Relaxed structures: P4/mmm MnAl(201) on I4/mcm TiSb2(110)

4 cells of MnAl(201) on 3 of TiSb2(110), with [010] along [1-1-1]; the film is strained by +1.1% and −4.1% in the plane and +1.7% along its normal. The learned potential PET-MAD placed the film on the substrate, for up to three pairs of terminations. DFT then relaxed up to 6 Å on each side of the interface, with the rest of the substrate held and the rest of the film rigid, and the same atoms of each slab alone.

The interface (36 Al, 36 Mn, 36 Sb and 18 Ti atoms), relaxed in r2SCAN+rVV10:
126
Lattice="5.5371 0 0 -2.0097 14.798 0 0 0 38.4" pbc="T T F"
Sb 4.809 0.448 6.686
Sb 2.224 2.032 6.688
Sb 2.294 5.381 6.686
Sb -0.291 6.965 6.688
Sb -0.222 10.313 6.686
Sb 2.73 11.897 6.688
Sb -0.494 3.709 7.977
Sb 2.528 8.642 7.977
Sb 0.012 13.575 7.977
Ti 0.753 1.233 9.063
Ti 2.268 3.698 9.063
Ti 3.775 6.166 9.063
Ti -0.248 8.631 9.063
Ti 1.259 11.098 9.063
Ti 2.774 13.563 9.063
Sb 3.525 1.234 9.904
Sb 1.009 6.167 9.904
Sb -1.506 11.099 9.904
Sb 0.721 2.95 11.391
Sb 3.812 4.449 11.391
Sb 3.742 7.883 11.391
Sb 1.296 9.381 11.391
Sb 1.227 12.816 11.391
Sb -1.22 14.314 11.391
Sb 3.524 1.233 12.825
Sb 1.008 6.166 12.825
Sb -1.507 11.098 12.825
Ti 0.755 1.233 13.752
Ti 2.266 3.7 13.752
Ti 3.777 6.166 13.752
Ti -0.25 8.632 13.752
Ti 1.261 11.098 13.752
Ti 2.772 13.565 13.752
Sb 5.033 3.679 14.561
Sb 2.524 8.667 14.704
Sb 0.003 13.549 14.73
Sb 2.215 5.422 15.994
Sb -0.223 6.941 16.036
Sb 4.789 0.495 16.114
Sb 2.299 1.932 16.072
Sb -0.273 10.367 16.175
Sb 2.788 11.859 16.197
Sb 5.025 3.653 17.427
Sb 2.501 8.594 17.666
Sb -0.033 13.55 17.78
Ti 2.257 3.727 18.317
Ti 3.735 6.069 18.326
Ti -0.261 8.472 18.507
Ti 0.824 1.338 18.559
Ti 1.258 11.069 18.635
Ti 2.736 13.729 18.581
Sb 0.9 6.059 19.029
Sb 3.668 1.562 19.381
Sb 3.995 10.578 19.67
Mn -0.443 3.974 20.24
Mn -0.026 12.596 20.48
Mn 2.516 5.056 20.698
Mn 2.631 12.484 20.709
Al 3.964 7.165 21.074
Al -1.413 14.64 21.136
Al 1.185 7.304 21.336
Al 1.387 14.551 21.324
Mn 2.077 2.114 21.549
Mn -0.186 9.374 21.733
Mn 2.599 9.458 21.77
Mn 4.883 1.976 21.855
Al 3.746 4.131 22.625
Al 0.929 4.162 22.584
Al -1.456 11.514 22.574
Al 1.26 11.485 22.56
Mn -0.317 6.275 23.232
Mn 2.476 6.252 23.221
Mn -0.023 13.595 23.195
Mn 2.792 13.638 23.223
Al 0.768 0.97 23.764
Al 3.504 0.958 23.796
Al 1.178 8.393 23.816
Al 3.931 8.385 23.776
Mn 2.271 3.048 24.513
Mn 5.051 3.048 24.504
Mn -0.127 10.46 24.486
Mn 2.651 10.473 24.509
Al 1.01 5.18 25.158
Al 3.784 5.174 25.165
Al -1.399 12.569 25.171
Al 1.364 12.575 25.153
Mn -0.264 7.318 25.796
Mn 2.509 7.308 25.793
Mn 0.102 14.705 25.779
Mn 2.875 14.705 25.792
Al 0.851 2.016 26.453
Al 3.619 2.016 26.453
Al 1.23 9.415 26.453
Al 3.999 9.415 26.453
Mn -0.426 4.117 27.112
Mn 2.343 4.117 27.112
Mn -0.046 11.515 27.112
Mn 2.722 11.515 27.112
Al 1.066 6.217 27.771
Al 3.835 6.217 27.771
Al -1.323 13.616 27.771
Al 1.446 13.616 27.771
Mn 2.179 0.919 28.43
Mn 4.947 0.919 28.43
Mn -0.21 8.318 28.43
Mn 2.558 8.318 28.43
Al 0.902 3.02 29.09
Al 3.671 3.02 29.09
Al 1.282 10.419 29.09
Al 4.05 10.419 29.09
Mn -0.374 5.121 29.749
Mn 2.394 5.121 29.749
Mn 0.005 12.52 29.749
Mn 2.774 12.52 29.749
Al 1.118 7.222 30.408
Al 3.886 7.222 30.408
Al -1.271 14.621 30.408
Al 1.497 14.621 30.408
Mn 2.23 1.923 31.068
Mn 4.999 1.923 31.068
Mn -0.159 9.322 31.068
Mn 2.61 9.322 31.068
Al 0.954 4.024 31.727
Al 3.722 4.024 31.727
Al -1.435 11.423 31.727
Al 1.333 11.423 31.727

The strained slab of P4/mmm MnAl(201) alone (36 Al and 36 Mn atoms), relaxed in r2SCAN+rVV10:
72
Lattice="5.5371 0 0 -2.0097 14.798 0 0 0 25.6" pbc="T T F"
Mn -0.47 4.633 7.226
Mn 2.299 4.633 7.226
Mn -0.09 12.032 7.226
Mn 2.678 12.032 7.226
Al 0.965 6.816 7.811
Al 3.733 6.816 7.811
Al -1.424 14.215 7.811
Al 1.344 14.215 7.811
Mn 2.055 1.668 8.326
Mn 4.823 1.668 8.326
Mn -0.334 9.067 8.326
Mn 2.434 9.067 8.326
Al 0.833 3.756 9.269
Al 3.602 3.756 9.269
Al 1.213 11.154 9.269
Al 3.981 11.154 9.269
Mn -0.454 5.866 9.916
Mn 2.315 5.866 9.916
Mn -0.074 13.266 9.916
Mn 2.694 13.266 9.916
Al 0.657 0.604 10.431
Al 3.426 0.604 10.431
Al 1.037 8.003 10.431
Al 3.805 8.003 10.431
Mn 2.171 2.695 11.174
Mn 4.939 2.695 11.174
Mn -0.218 10.094 11.174
Mn 2.55 10.094 11.174
Al 0.896 4.816 11.849
Al 3.664 4.816 11.849
Al -1.494 12.215 11.849
Al 1.275 12.215 11.849
Mn -0.374 6.965 12.465
Mn 2.395 6.965 12.465
Mn 0.005 14.364 12.465
Mn 2.774 14.364 12.465
Al 0.749 1.671 13.13
Al 3.517 1.671 13.13
Al 1.128 9.07 13.13
Al 3.897 9.07 13.13
Mn 2.24 3.771 13.789
Mn 5.009 3.771 13.789
Mn -0.149 11.17 13.789
Mn 2.62 11.17 13.789
Al 0.964 5.872 14.448
Al 3.732 5.872 14.448
Al -1.425 13.271 14.448
Al 1.343 13.271 14.448
Mn 2.077 0.574 15.107
Mn 4.845 0.574 15.107
Mn -0.313 7.973 15.107
Mn 2.456 7.973 15.107
Al 0.8 2.675 15.767
Al 3.569 2.675 15.767
Al 1.179 10.074 15.767
Al 3.948 10.074 15.767
Mn -0.476 4.776 16.426
Mn 2.292 4.776 16.426
Mn -0.097 12.175 16.426
Mn 2.671 12.175 16.426
Al 1.016 6.877 17.085
Al 3.784 6.877 17.085
Al -1.374 14.276 17.085
Al 1.395 14.276 17.085
Mn 2.128 1.578 17.745
Mn 4.897 1.578 17.745
Mn -0.261 8.977 17.745
Mn 2.507 8.977 17.745
Al 0.851 3.679 18.404
Al 3.62 3.679 18.404
Al 1.231 11.078 18.404
Al 3.999 11.078 18.404

The interface (36 Al, 36 Mn, 36 Sb and 18 Ti atoms), relaxed in r2SCAN+rVV10:
126
Lattice="5.5371 0 0 -2.0097 14.798 0 0 0 38.4" pbc="T T F"
Sb 4.809 0.448 6.537
Sb 2.224 2.032 6.539
Sb 2.294 5.381 6.537
Sb -0.291 6.965 6.539
Sb -0.222 10.313 6.537
Sb 2.73 11.897 6.539
Sb -0.494 3.709 7.829
Sb 2.528 8.642 7.829
Sb 0.012 13.575 7.829
Ti 0.753 1.233 8.915
Ti 2.268 3.698 8.915
Ti 3.775 6.166 8.915
Ti -0.248 8.631 8.915
Ti 1.259 11.098 8.915
Ti 2.774 13.563 8.915
Sb 3.525 1.234 9.756
Sb 1.009 6.167 9.756
Sb -1.506 11.099 9.756
Sb 0.721 2.95 11.242
Sb 3.812 4.449 11.242
Sb 3.742 7.883 11.242
Sb 1.296 9.381 11.242
Sb 1.227 12.816 11.242
Sb -1.22 14.314 11.242
Sb 3.524 1.233 12.677
Sb 1.008 6.166 12.677
Sb -1.507 11.098 12.677
Ti 0.755 1.233 13.603
Ti 2.266 3.7 13.603
Ti 3.777 6.166 13.603
Ti -0.25 8.632 13.603
Ti 1.261 11.098 13.603
Ti 2.772 13.565 13.603
Sb -0.011 13.571 14.491
Sb 5.03 3.7 14.551
Sb 2.539 8.622 14.562
Sb -0.236 10.361 15.896
Sb 2.815 11.848 15.906
Sb 4.685 0.472 15.989
Sb 2.238 1.959 15.993
Sb 2.278 5.447 15.969
Sb -0.2 6.89 15.962
Sb -0.052 13.576 17.4
Sb 5.025 3.714 17.478
Sb 2.645 8.636 17.528
Ti -0.12 8.708 18.22
Ti 2.27 3.7 18.288
Ti 1.359 11.097 18.255
Ti 0.517 1.214 18.354
Ti 2.705 13.496 18.372
Ti 3.873 6.168 18.454
Sb -1.309 11.259 18.976
Sb 1.096 6.221 19.243
Sb 3.109 0.75 19.407
Al 4.093 2.939 20.405
Al 1.208 2.701 20.574
Al 1.406 9.524 20.6
Al 4.16 9.204 20.65
Mn 2.627 4.832 21.073
Mn 2.892 11.816 21.139
Mn 0.195 11.892 21.127
Mn -0.115 4.863 21.227
Al -1.116 14.114 21.579
Al 1.712 14.036 21.666
Al 4.07 6.863 21.847
Al 1.343 6.94 21.905
Mn 2.512 1.439 22.384
Mn 5.256 1.486 22.375
Mn 0.026 8.875 22.69
Mn 2.787 8.886 22.659
Al 1.218 3.628 23.099
Al 3.972 3.634 23.07
Al -1.245 10.955 23.149
Al 1.517 10.958 23.168
Mn 0.258 13.106 23.68
Mn 3.044 13.084 23.716
Mn 2.682 5.742 23.767
Mn -0.084 5.762 23.795
Al 1.03 0.407 24.381
Al 3.806 0.398 24.387
Al 1.4 7.828 24.521
Al 4.153 7.823 24.508
Mn -0.24 2.519 25.058
Mn 2.538 2.523 25.054
Mn 0.118 9.947 25.149
Mn 2.891 9.949 25.143
Al 1.255 4.64 25.738
Al 4.021 4.642 25.733
Al -1.146 12.068 25.732
Al 1.621 12.069 25.729
Mn -0.018 6.764 26.396
Mn 2.75 6.764 26.396
Mn 0.361 14.164 26.396
Mn 3.13 14.164 26.396
Al 1.094 1.466 27.056
Al 3.863 1.466 27.056
Al 1.474 8.865 27.056
Al 4.242 8.865 27.056
Mn -0.182 3.567 27.715
Mn 2.586 3.567 27.715
Mn 0.197 10.966 27.715
Mn 2.966 10.966 27.715
Al 1.31 5.668 28.374
Al 4.078 5.668 28.374
Al -1.079 13.067 28.374
Al 1.689 13.067 28.374
Mn 2.422 0.37 29.034
Mn 5.191 0.37 29.034
Mn 0.033 7.769 29.034
Mn 2.802 7.769 29.034
Al 1.146 2.471 29.693
Al 3.914 2.471 29.693
Al -1.243 9.87 29.693
Al 1.525 9.87 29.693
Mn -0.131 4.572 30.352
Mn 2.638 4.572 30.352
Mn 0.249 11.971 30.352
Mn 3.017 11.971 30.352
Al 1.361 6.672 31.011
Al 4.13 6.672 31.011
Al -1.028 14.071 31.011
Al 1.741 14.071 31.011
Mn 2.474 1.374 31.671
Mn 5.242 1.374 31.671
Mn 0.085 8.773 31.671
Mn 2.853 8.773 31.671

The strained slab of P4/mmm MnAl(201) alone (36 Al and 36 Mn atoms), relaxed in r2SCAN+rVV10:
72
Lattice="5.5371 0 0 -2.0097 14.798 0 0 0 25.6" pbc="T T F"
Al 1.28 2.297 7.303
Al 4.048 2.297 7.303
Al -1.109 9.696 7.303
Al 1.659 9.696 7.303
Mn -0.04 4.456 7.888
Mn 2.729 4.456 7.888
Mn 0.34 11.855 7.888
Mn 3.108 11.855 7.888
Al 1.472 6.652 8.41
Al 4.241 6.652 8.41
Al -0.917 14.051 8.41
Al 1.852 14.051 8.41
Mn -0.166 1.291 9.219
Mn 2.603 1.291 9.219
Mn 0.214 8.69 9.219
Mn 2.982 8.69 9.219
Al 1.319 3.399 9.882
Al 4.088 3.399 9.882
Al -1.07 10.798 9.882
Al 1.699 10.798 9.882
Mn 0.056 5.564 10.497
Mn 2.824 5.564 10.497
Mn 0.435 12.963 10.497
Mn 3.204 12.963 10.497
Al 1.173 0.266 11.16
Al 3.942 0.266 11.16
Al 1.552 7.665 11.16
Al 4.321 7.665 11.16
Mn -0.102 2.372 11.853
Mn 2.666 2.372 11.853
Mn 0.277 9.771 11.853
Mn 3.046 9.771 11.853
Al 1.396 4.494 12.471
Al 4.165 4.494 12.471
Al -0.993 11.893 12.471
Al 1.776 11.893 12.471
Mn 0.129 6.607 13.13
Mn 2.897 6.607 13.13
Mn 0.508 14.006 13.13
Mn 3.277 14.006 13.13
Al 1.241 1.308 13.789
Al 4.01 1.308 13.789
Al -1.148 8.707 13.789
Al 1.621 8.707 13.789
Mn -0.035 3.409 14.448
Mn 2.733 3.409 14.448
Mn 0.344 10.808 14.448
Mn 3.113 10.808 14.448
Al 1.457 5.51 15.107
Al 4.226 5.51 15.107
Al -0.932 12.909 15.107
Al 1.836 12.909 15.107
Mn 2.569 0.212 15.767
Mn 5.338 0.212 15.767
Mn 0.18 7.611 15.767
Mn 2.949 7.611 15.767
Al 1.293 2.313 16.426
Al 4.061 2.313 16.426
Al -1.096 9.712 16.426
Al 1.672 9.712 16.426
Mn 0.016 4.414 17.085
Mn 2.785 4.414 17.085
Mn 0.396 11.813 17.085
Mn 3.164 11.813 17.085
Al 1.508 6.515 17.745
Al 4.277 6.515 17.745
Al -0.881 13.914 17.745
Al 1.888 13.914 17.745
Mn -0.148 1.216 18.404
Mn 2.621 1.216 18.404
Mn 0.232 8.615 18.404
Mn 3 8.615 18.404
